Relaxed crystal structures

CuSe (R-3m), relaxed in r2SCAN+rVV10:
{"group": "R-3m", "cell": {"a": 3.945, "c": 17.785}, "sites": [["Cu", "6c", 0, 0, 0.2206], ["Se", "6c", 0, 0, 0.0798]]}

CuSe (P21/c), relaxed in r2SCAN+rVV10:
{"group": "P2_1/c", "cell": {"a": 3.991, "b": 7.406, "c": 5.799, "beta": 119.64}, "sites": [["Cu", "4e", 0.2609, 0.8849, 0.548], ["Se", "4e", 0.0562, 0.1111, 0.1842]]}

Cu2Se (C2/m), relaxed in r2SCAN+rVV10:
{"group": "C2/m", "cell": {"a": 6.967, "b": 4.128, "c": 7.284, "beta": 109.63}, "sites": [["Cu", "4i", 0.0597, 0, 0.197], ["Cu", "4i", 0.3527, 0, 0.0665], ["Se", "4i", 0.7519, 0, 0.2864]]}

CuSe2 (P1), relaxed in r2SCAN+rVV10:
{"group": "P1", "cell": {"a": 4.009, "b": 6.75, "c": 5.629, "alpha": 115.02, "beta": 91.67, "gamma": 87}, "sites": [["Cu", "1a", 0.75, 0.535, 0.86], ["Cu", "1a", 0.2168, 0.0383, 0.8177], ["Se", "1a", 0.702, 0.2476, 0.9942], ["Se", "1a", 0.2364, 0.7465, -0.0507], ["Se", "1a", -0.0623, 0.3164, 0.4266], ["Se", "1a", 1.0037, 0.9436, 0.3965]]}

CuInSe2 (P3m1), relaxed in r2SCAN+rVV10:
{"group": "P3m1", "cell": {"a": 3.933, "c": 6.563}, "sites": [["In", "1a", 0, 0, 0], ["Cu", "1c", "2/3", "1/3", 0.4279], ["Se", "1b", "1/3", "2/3", 0.2728], ["Se", "1c", "2/3", "1/3", 0.7823]]}

In2Se3 (P63mc), relaxed in r2SCAN+rVV10:
{"group": "P6_3mc", "cell": {"a": 4.038, "c": 19.447}, "sites": [["In", "2b", "2/3", "1/3", 0.0623], ["In", "2a", 0, 0, 0.2766], ["Se", "2b", "1/3", "2/3", 0.0004], ["Se", "2b", "2/3", "1/3", 0.1925], ["Se", "2b", "1/3", "2/3", 0.3454]]}

In2Se3 (Cm), relaxed in r2SCAN+rVV10:
{"group": "Cm", "cell": {"a": 6.979, "b": 3.938, "c": 9.783, "beta": 104.77}, "sites": [["In", "2a", 0.397, 0, 0.19], ["In", "2a", 0.5764, 0, 0.7873], ["Se", "2a", 0.0555, 0, -0.0123], ["Se", "2a", 0.7743, 0, 0.3281], ["Se", "2a", 0.2027, 0, 0.6478]]}
